Relaxed surfaces of TiCrTaO6 (Cmm2)

Miller indices refer to the conventional cell with roughly a = 6.6 Å, b = 6.5 Å, c = 9.0 Å. A slab's termination, or an adsorbate's site, needn't be the most stable one. Unless it was free, the lattice is the bulk crystal's, which may come from another functional.

A (100) slab with H added as an adsorbate (Cr12HO72Ta12Ti12, net moment 1 μB), relaxed in r2SCAN+U with the first 36 atoms held:
109
Lattice="11.1485 0 0 -3.6021 10.5506 0 0 0 24.0383" pbc="T T F"
O 8.68 1.763 6.234
O 6.198 3.538 6.244
O 3.793 5.258 6.248
O 1.304 7.038 6.234
O -1.178 8.813 6.246
O -3.582 10.533 6.248
O -0.022 2.499 7.35
O 2.358 0.785 7.369
Ta 9.925 0.871 7.371
O 6.282 0.999 7.39
Ta 7.412 2.669 7.413
O 3.788 2.786 7.367
O 8.627 4.279 7.39
Ti 4.997 4.395 7.36
O 1.399 4.484 7.352
Ta 2.55 6.147 7.372
O 6.131 6.06 7.368
O -1.094 6.275 7.391
O 3.751 7.775 7.351
Ta 0.037 7.945 7.414
O 7.561 8.061 7.367
O 1.252 9.554 7.39
Ti -2.378 9.672 7.363
O 5.172 9.759 7.351
Cr -0.58 4.399 7.542
Cr 3.193 9.674 7.542
Cr 4.332 0.885 7.559
Ti 1.922 2.607 7.637
Cr 8.105 6.16 7.558
Ti 5.698 7.882 7.636
O 11.125 0.014 8.802
O 8.705 1.744 8.78
O 6.231 3.513 8.778
O 3.748 5.29 8.802
O 1.329 7.02 8.78
O -1.145 8.789 8.779
O 8.132 6.142 9.437
O 4.327 0.887 9.48
O 1.888 2.637 9.489
O -0.572 4.396 9.463
O 5.639 7.918 9.47
O 3.207 9.665 9.473
Ti 3.847 5.197 10.694
Cr -1.146 8.791 10.732
Ti 7.568 10.482 10.749
Ta 5.532 0.034 10.768
O 1.972 0.205 10.761
O 6.722 1.57 10.779
Ti 3.099 1.718 10.759
Cr 8.698 1.758 10.766
O -0.443 1.912 10.782
O 4.213 3.338 10.768
Cr 6.231 3.51 10.776
Ta 0.592 3.556 10.754
O 8.225 3.678 10.788
O 1.82 5.075 10.786
Ta 9.23 5.351 10.794
O 5.722 5.451 10.781
O -0.654 6.852 10.787
Cr 1.314 7.021 10.763
Ti 6.923 7.001 10.798
O 3.32 7.18 10.787
O 8.004 8.642 10.772
Ta 4.424 8.766 10.758
O 0.853 8.951 10.775
O 5.596 10.351 10.782
O 1.891 2.63 12.044
O 4.321 0.889 12.054
O -0.563 4.389 12.08
O 8.121 6.151 12.145
O 5.632 7.93 12.102
O 3.206 9.666 12.064
O -1.175 8.809 12.74
O 11.133 0.006 12.786
O 8.709 1.746 12.775
O 6.224 3.524 12.8
O 3.767 5.281 12.757
O 1.328 7.019 12.829
Ti 1.923 2.604 13.879
Ti 5.695 7.892 13.921
Cr 4.331 0.891 13.967
Cr -0.572 4.404 13.991
Cr 8.104 6.161 14.042
Ta -0.038 7.992 14.003
Cr 3.187 9.672 13.979
O 6.281 0.999 14.147
Ta 7.435 2.663 14.133
Ta 2.649 6.079 14.062
O 1.244 9.542 14.124
O 2.357 0.786 14.176
Ta 9.92 0.876 14.171
O -0.018 2.5 14.2
O 3.793 2.788 14.182
O 8.638 4.268 14.184
Ti 5.048 4.37 14.239
O 1.406 4.499 14.186
O 6.119 6.058 14.222
O -1.068 6.285 14.161
O 3.73 7.77 14.21
O 7.558 8.075 14.218
Ti -2.429 9.703 14.234
O 5.165 9.766 14.22
O 0.012 0.004 15.347
O 8.679 1.756 15.327
O 6.219 3.516 15.343
O 3.779 5.256 15.325
O -1.155 8.808 15.293
O 1.307 7.044 15.387
H 1.309 7.084 16.345

A (100) slab with H added as an adsorbate (Cr12HO72Ta12Ti12, net moment 1 μB), relaxed in r2SCAN+U with the first 36 atoms held:
109
Lattice="11.1485 0 0 -3.6021 10.5506 0 0 0 24.0383" pbc="T T F"
O 8.68 1.763 6.234
O 6.198 3.538 6.244
O 3.793 5.258 6.248
O 1.304 7.038 6.234
O -1.178 8.813 6.246
O -3.582 10.533 6.248
O -0.022 2.499 7.35
O 2.358 0.785 7.369
Ta 9.925 0.871 7.371
O 6.282 0.999 7.39
Ta 7.412 2.669 7.413
O 3.788 2.786 7.367
O 8.627 4.279 7.39
Ti 4.997 4.395 7.36
O 1.399 4.484 7.352
Ta 2.55 6.147 7.372
O 6.131 6.06 7.368
O -1.094 6.275 7.391
O 3.751 7.775 7.351
Ta 0.037 7.945 7.414
O 7.561 8.061 7.367
O 1.252 9.554 7.39
Ti -2.378 9.672 7.363
O 5.172 9.759 7.351
Cr -0.58 4.399 7.542
Cr 3.193 9.674 7.542
Cr 4.332 0.885 7.559
Ti 1.922 2.607 7.637
Cr 8.105 6.16 7.558
Ti 5.698 7.882 7.636
O 11.125 0.014 8.802
O 8.705 1.744 8.78
O 6.231 3.513 8.778
O 3.748 5.29 8.802
O 1.329 7.02 8.78
O -1.145 8.789 8.779
O 4.36 0.875 9.441
O 1.876 2.648 9.474
O -0.57 4.396 9.471
O 8.098 6.166 9.48
O 5.662 7.912 9.491
O 3.194 9.684 9.461
Ta 0.64 3.501 10.737
Ti 3.802 5.198 10.744
Ti 6.869 6.996 10.748
Ta 4.35 8.836 10.736
Ti -3.546 10.474 10.729
Ta 5.452 0.086 10.807
O 1.956 0.182 10.77
O 6.723 1.57 10.8
Ti 3.141 1.713 10.798
Cr 8.695 1.747 10.774
O -0.445 1.911 10.774
O 4.231 3.361 10.79
Cr 6.239 3.513 10.765
O 8.234 3.68 10.772
O 1.819 5.074 10.783
Ta 9.3 5.313 10.773
O 5.749 5.478 10.768
O -0.654 6.847 10.778
Cr 1.323 7.035 10.77
O 3.334 7.192 10.77
O 7.989 8.61 10.775
Cr -1.14 8.787 10.758
O 0.858 8.955 10.779
O 5.601 10.342 10.786
O 5.654 7.903 12.042
O 1.857 2.651 12.109
O -0.566 4.391 12.066
O 8.091 6.167 12.056
O 3.215 9.66 12.085
O 4.317 0.867 12.158
O 0.027 0.017 12.762
O 8.735 1.754 12.774
O 6.242 3.522 12.766
O 3.743 5.304 12.757
O 1.343 7.045 12.77
O -1.144 8.82 12.763
Ti 1.92 2.787 13.9
Ti 5.663 7.88 13.857
Cr -0.596 4.423 13.976
Cr 8.105 6.147 13.962
Cr 3.224 9.695 13.992
Cr 4.406 0.903 14.063
Ta 7.425 2.684 14.115
O 8.637 4.288 14.149
O -1.097 6.294 14.133
Ti -2.479 9.552 14.082
Ta 9.952 0.894 14.191
O 6.328 1.006 14.158
O 0.004 2.52 14.23
O 3.781 2.799 14.193
Ti 5 4.413 14.182
O 1.385 4.536 14.194
O 6.129 6.064 14.169
Ta 2.578 6.201 14.158
O 3.761 7.799 14.212
Ta 0.047 7.976 14.152
O 7.556 8.033 14.162
O 1.284 9.559 14.205
O 5.204 9.765 14.177
O 2.37 0.803 14.461
O 8.7 1.776 15.315
O 6.206 3.539 15.294
O 3.785 5.272 15.299
O 1.301 7.043 15.315
O -1.196 8.828 15.284
O -3.558 10.516 15.292
H 2.222 0.666 15.411

A (100) slab with H added as an adsorbate (Cr12HO72Ta12Ti12, net moment 1 μB), relaxed in r2SCAN+U with the first 36 atoms held:
109
Lattice="11.1485 0 0 -3.6021 10.5506 0 0 0 24.0383" pbc="T T F"
O 8.68 1.763 6.234
O 6.198 3.538 6.244
O 3.793 5.258 6.248
O 1.304 7.038 6.234
O -1.178 8.813 6.246
O -3.582 10.533 6.248
O -0.022 2.499 7.35
O 2.358 0.785 7.369
Ta 9.925 0.871 7.371
O 6.282 0.999 7.39
Ta 7.412 2.669 7.413
O 3.788 2.786 7.367
O 8.627 4.279 7.39
Ti 4.997 4.395 7.36
O 1.399 4.484 7.352
Ta 2.55 6.147 7.372
O 6.131 6.06 7.368
O -1.094 6.275 7.391
O 3.751 7.775 7.351
Ta 0.037 7.945 7.414
O 7.561 8.061 7.367
O 1.252 9.554 7.39
Ti -2.378 9.672 7.363
O 5.172 9.759 7.351
Cr -0.58 4.399 7.542
Cr 3.193 9.674 7.542
Cr 4.332 0.885 7.559
Ti 1.922 2.607 7.637
Cr 8.105 6.16 7.558
Ti 5.698 7.882 7.636
O 11.125 0.014 8.802
O 8.705 1.744 8.78
O 6.231 3.513 8.778
O 3.748 5.29 8.802
O 1.329 7.02 8.78
O -1.145 8.789 8.779
O 4.357 0.881 9.439
O 1.88 2.644 9.474
O -0.565 4.393 9.47
O 8.098 6.167 9.477
O 5.661 7.912 9.492
O 3.206 9.678 9.463
Ta 0.656 3.497 10.75
Ti 3.806 5.209 10.743
Ti 6.881 7.003 10.749
Cr -1.136 8.79 10.749
Ta 4.363 8.831 10.748
Ti -3.537 10.48 10.744
Ta 5.463 0.082 10.785
O 1.956 0.181 10.772
O 6.723 1.571 10.791
Ti 3.149 1.715 10.799
Cr 8.694 1.748 10.767
O -0.449 1.914 10.773
O 4.23 3.363 10.797
Cr 6.236 3.515 10.766
O 8.23 3.681 10.766
O 1.817 5.081 10.779
Ta 9.306 5.302 10.756
O 5.746 5.48 10.771
O -0.654 6.847 10.774
Cr 1.324 7.037 10.755
O 3.332 7.191 10.766
O 7.992 8.61 10.775
O 0.859 8.957 10.758
O 5.592 10.344 10.79
O 5.664 7.905 12.041
O 4.339 0.85 12.147
O 1.861 2.654 12.095
O -0.57 4.39 12.066
O 8.098 6.158 12.051
O 3.191 9.646 12.094
O -1.104 8.809 12.749
O 0.006 0.026 12.762
O 8.718 1.746 12.766
O 6.228 3.524 12.771
O 3.74 5.321 12.762
O 1.326 7.072 12.758
Ti 1.914 2.653 13.908
Ti 5.728 7.894 13.864
Cr 4.321 0.983 14.044
Cr -0.589 4.359 13.974
Cr 8.057 6.136 13.954
Ta -0.056 7.793 14.044
Cr 3.289 9.694 13.994
Ta 7.415 2.66 14.135
O 8.619 4.265 14.146
O -1.135 6.232 14.13
O 2.358 0.825 14.235
Ta 9.952 0.886 14.152
O 6.303 0.996 14.171
O -0.021 2.509 14.219
O 3.787 2.837 14.175
Ti 5.012 4.407 14.159
O 1.382 4.517 14.201
O 6.124 6.062 14.165
Ta 2.588 6.162 14.191
O 3.773 7.798 14.221
O 7.581 8.053 14.157
Ti -2.353 9.711 14.198
O 5.198 9.769 14.166
O 1.268 9.563 14.412
O 8.69 1.757 15.307
O 6.195 3.538 15.296
O 3.798 5.278 15.315
O 1.285 7.069 15.289
O -1.136 8.799 15.271
O -3.58 10.521 15.307
H 1.212 9.46 15.376

A (100) slab with H added as an adsorbate (Cr12HO72Ta12Ti12, net moment 1 μB), relaxed in r2SCAN+U with the first 36 atoms held:
109
Lattice="11.1485 0 0 -3.6021 10.5506 0 0 0 24.0383" pbc="T T F"
O 8.68 1.763 6.234
O 6.198 3.538 6.244
O 3.793 5.258 6.248
O 1.304 7.038 6.234
O -1.178 8.813 6.246
O -3.582 10.533 6.248
O -0.022 2.499 7.35
O 2.358 0.785 7.369
Ta 9.925 0.871 7.371
O 6.282 0.999 7.39
Ta 7.412 2.669 7.413
O 3.788 2.786 7.367
O 8.627 4.279 7.39
Ti 4.997 4.395 7.36
O 1.399 4.484 7.352
Ta 2.55 6.147 7.372
O 6.131 6.06 7.368
O -1.094 6.275 7.391
O 3.751 7.775 7.351
Ta 0.037 7.945 7.414
O 7.561 8.061 7.367
O 1.252 9.554 7.39
Ti -2.378 9.672 7.363
O 5.172 9.759 7.351
Cr -0.58 4.399 7.542
Cr 3.193 9.674 7.542
Cr 4.332 0.885 7.559
Ti 1.922 2.607 7.637
Cr 8.105 6.16 7.558
Ti 5.698 7.882 7.636
O 11.125 0.014 8.802
O 8.705 1.744 8.78
O 6.231 3.513 8.778
O 3.748 5.29 8.802
O 1.329 7.02 8.78
O -1.145 8.789 8.779
O 4.358 0.869 9.437
O 1.869 2.649 9.47
O -0.566 4.391 9.473
O 8.098 6.17 9.479
O 5.661 7.91 9.489
O 3.204 9.672 9.462
Cr 8.689 1.752 10.744
Ti 3.824 5.217 10.729
Cr -1.14 8.785 10.75
Ti -3.538 10.499 10.716
Ta 5.457 0.083 10.793
O 1.947 0.18 10.785
O 6.725 1.572 10.782
Ti 3.15 1.732 10.799
O -0.448 1.908 10.781
O 4.233 3.368 10.79
Ta 0.664 3.507 10.761
Cr 6.239 3.513 10.773
O 8.228 3.68 10.764
O 1.82 5.081 10.785
Ta 9.308 5.303 10.765
O 5.746 5.48 10.775
O -0.655 6.85 10.772
Cr 1.321 7.036 10.773
Ti 6.889 7.013 10.755
O 3.332 7.187 10.781
O 7.988 8.619 10.775
Ta 4.361 8.834 10.754
O 0.854 8.955 10.778
O 5.597 10.349 10.783
O 5.661 7.906 12.04
O 4.35 0.872 12.147
O 1.856 2.657 12.1
O -0.573 4.39 12.068
O 8.097 6.164 12.05
O 3.213 9.664 12.085
O 11.136 0.009 12.805
O 8.714 1.754 12.755
O 6.233 3.518 12.793
O 3.753 5.29 12.771
O 1.326 7.034 12.787
O -1.142 8.806 12.767
Ti 1.919 2.618 13.917
Ti 5.705 7.892 13.87
Cr 4.332 0.89 14.041
Cr -0.582 4.404 13.986
Cr 8.106 6.166 13.959
Ti -2.294 9.623 14.023
Cr 3.198 9.68 13.997
Ta 9.86 0.922 14.055
O -1.09 6.283 14.143
O 7.577 8.078 14.134
O 2.334 0.781 14.206
O 6.3 1.008 14.186
O -0.029 2.488 14.227
Ta 7.366 2.704 14.195
O 3.784 2.8 14.213
O 8.626 4.28 14.155
Ti 4.973 4.415 14.174
O 1.393 4.498 14.215
Ta 2.577 6.139 14.163
O 6.135 6.071 14.174
O 3.756 7.781 14.198
Ta 0.09 7.92 14.19
O 1.26 9.545 14.19
O 5.191 9.775 14.176
O 8.69 1.769 15.308
O 6.185 3.563 15.347
O 3.799 5.274 15.321
O 1.315 7.028 15.348
O -1.19 8.819 15.281
O 7.53 10.51 15.387
H 0.299 0.261 16.242

A (100) slab with H added as an adsorbate (Cr12HO72Ta12Ti12, net moment 1 μB), relaxed in r2SCAN+U with the first 36 atoms held:
109
Lattice="11.1485 0 0 -3.6021 10.5506 0 0 0 24.0383" pbc="T T F"
O 8.68 1.763 6.234
O 6.198 3.538 6.244
O 3.793 5.258 6.248
O 1.304 7.038 6.234
O -1.178 8.813 6.246
O -3.582 10.533 6.248
O -0.022 2.499 7.35
O 2.358 0.785 7.369
Ta 9.925 0.871 7.371
O 6.282 0.999 7.39
Ta 7.412 2.669 7.413
O 3.788 2.786 7.367
O 8.627 4.279 7.39
Ti 4.997 4.395 7.36
O 1.399 4.484 7.352
Ta 2.55 6.147 7.372
O 6.131 6.06 7.368
O -1.094 6.275 7.391
O 3.751 7.775 7.351
Ta 0.037 7.945 7.414
O 7.561 8.061 7.367
O 1.252 9.554 7.39
Ti -2.378 9.672 7.363
O 5.172 9.759 7.351
Cr -0.58 4.399 7.542
Cr 3.193 9.674 7.542
Cr 4.332 0.885 7.559
Ti 1.922 2.607 7.637
Cr 8.105 6.16 7.558
Ti 5.698 7.882 7.636
O 11.125 0.014 8.802
O 8.705 1.744 8.78
O 6.231 3.513 8.778
O 3.748 5.29 8.802
O 1.329 7.02 8.78
O -1.145 8.789 8.779
O 4.357 0.868 9.437
O 1.868 2.648 9.47
O -0.567 4.39 9.473
O 8.097 6.167 9.479
O 5.66 7.908 9.489
O 3.202 9.671 9.462
Cr 8.689 1.75 10.744
Ti 3.813 5.206 10.729
Cr -1.141 8.784 10.748
Ti -3.544 10.487 10.716
Ta 5.455 0.083 10.794
O 1.947 0.176 10.785
O 6.724 1.57 10.782
Ti 3.143 1.724 10.798
O -0.45 1.906 10.78
O 4.231 3.365 10.788
Ta 0.657 3.502 10.76
Cr 6.238 3.511 10.772
O 8.228 3.678 10.764
O 1.82 5.078 10.784
Ta 9.305 5.305 10.765
O 5.745 5.477 10.775
O -0.655 6.848 10.771
Cr 1.32 7.034 10.773
Ti 6.878 7.004 10.755
O 3.331 7.186 10.782
O 7.988 8.616 10.774
Ta 4.356 8.831 10.754
O 0.854 8.953 10.779
O 5.597 10.347 10.782
O 5.66 7.905 12.041
O 4.346 0.872 12.147
O 1.854 2.655 12.1
O -0.573 4.388 12.069
O 8.096 6.163 12.052
O 3.213 9.664 12.086
O 11.134 0.005 12.8
O 8.715 1.753 12.754
O 6.232 3.517 12.79
O 3.752 5.288 12.771
O 1.327 7.031 12.786
O -1.142 8.804 12.765
Ti 1.919 2.618 13.917
Ti 5.703 7.89 13.871
Cr 4.331 0.888 14.042
Cr -0.583 4.402 13.987
Cr 8.107 6.166 13.961
Ti -2.3 9.623 14.014
Cr 3.197 9.68 13.999
Ta 9.856 0.922 14.059
O -1.09 6.281 14.142
O 7.575 8.079 14.134
O 2.331 0.78 14.212
O 6.298 1.007 14.187
O -0.03 2.485 14.235
Ta 7.362 2.705 14.192
O 3.783 2.798 14.212
O 8.624 4.28 14.155
Ti 4.969 4.418 14.174
O 1.392 4.496 14.214
Ta 2.572 6.14 14.161
O 6.135 6.07 14.174
O 3.755 7.78 14.198
Ta 0.086 7.921 14.192
O 1.26 9.544 14.189
O 5.193 9.774 14.182
O 8.686 1.768 15.307
O 6.183 3.563 15.346
O 3.797 5.273 15.319
O 1.313 7.027 15.348
O -1.191 8.818 15.278
O 7.532 10.511 15.392
H 0.359 0.354 16.183

A (100) slab with H added as an adsorbate (Cr12HO72Ta12Ti12, net moment 1 μB), relaxed in r2SCAN+U with the first 36 atoms held:
109
Lattice="11.1485 0 0 -3.6021 10.5506 0 0 0 24.0383" pbc="T T F"
O 8.68 1.763 6.234
O 6.198 3.538 6.244
O 3.793 5.258 6.248
O 1.304 7.038 6.234
O -1.178 8.813 6.246
O -3.582 10.533 6.248
O -0.022 2.499 7.35
O 2.358 0.785 7.369
Ta 9.925 0.871 7.371
O 6.282 0.999 7.39
Ta 7.412 2.669 7.413
O 3.788 2.786 7.367
O 8.627 4.279 7.39
Ti 4.997 4.395 7.36
O 1.399 4.484 7.352
Ta 2.55 6.147 7.372
O 6.131 6.06 7.368
O -1.094 6.275 7.391
O 3.751 7.775 7.351
Ta 0.037 7.945 7.414
O 7.561 8.061 7.367
O 1.252 9.554 7.39
Ti -2.378 9.672 7.363
O 5.172 9.759 7.351
Cr -0.58 4.399 7.542
Cr 3.193 9.674 7.542
Cr 4.332 0.885 7.559
Ti 1.922 2.607 7.637
Cr 8.105 6.16 7.558
Ti 5.698 7.882 7.636
O 11.125 0.014 8.802
O 8.705 1.744 8.78
O 6.231 3.513 8.778
O 3.748 5.29 8.802
O 1.329 7.02 8.78
O -1.145 8.789 8.779
O 4.361 0.867 9.438
O 1.871 2.653 9.47
O -0.565 4.392 9.474
O 8.1 6.167 9.479
O 5.659 7.905 9.489
O 3.201 9.67 9.462
Ti 3.846 5.216 10.693
Cr -1.146 8.79 10.733
Ti -3.538 10.516 10.748
Ta 5.46 0.083 10.794
O 1.95 0.181 10.771
O 6.722 1.572 10.791
Ti 3.148 1.726 10.801
Cr 8.691 1.748 10.766
O -0.448 1.911 10.781
O 4.233 3.368 10.784
Ta 0.671 3.508 10.766
Cr 6.236 3.515 10.776
O 8.226 3.68 10.775
O 1.822 5.082 10.786
Ta 9.307 5.298 10.762
O 5.745 5.479 10.768
O -0.654 6.852 10.775
Cr 1.322 7.031 10.763
Ti 6.905 7.031 10.759
O 3.33 7.183 10.783
O 7.986 8.616 10.766
Ta 4.365 8.835 10.752
O 0.853 8.95 10.784
O 5.594 10.347 10.782
O 5.662 7.904 12.046
O 4.348 0.867 12.149
O 1.858 2.656 12.108
O -0.571 4.394 12.065
O 8.099 6.168 12.051
O 3.21 9.656 12.082
O -1.161 8.822 12.74
O 11.138 0.019 12.784
O 8.709 1.747 12.774
O 6.224 3.523 12.798
O 3.769 5.287 12.755
O 1.33 7.02 12.823
Ti 1.921 2.612 13.93
Ti 5.703 7.89 13.878
Cr 4.336 0.889 14.046
Cr -0.575 4.41 13.981
Cr 8.104 6.164 13.962
Ta -0.025 7.997 14
Cr 3.197 9.672 13.991
Ta 7.437 2.652 14.133
O 8.632 4.285 14.148
Ta 2.654 6.077 14.067
O -1.078 6.291 14.117
O 2.347 0.791 14.222
Ta 9.931 0.876 14.169
O 6.299 0.999 14.181
O -0.025 2.51 14.225
O 3.794 2.801 14.219
Ti 5.052 4.36 14.234
O 1.399 4.516 14.205
O 6.135 6.06 14.181
O 3.739 7.77 14.211
O 7.563 8.068 14.169
O 1.259 9.526 14.185
Ti -2.414 9.711 14.234
O 5.177 9.761 14.195
O 8.69 1.767 15.325
O 6.232 3.529 15.34
O 3.799 5.272 15.322
O -1.164 8.797 15.289
O 7.548 10.536 15.346
O 1.287 7.015 15.401
H 1.509 7.372 16.262
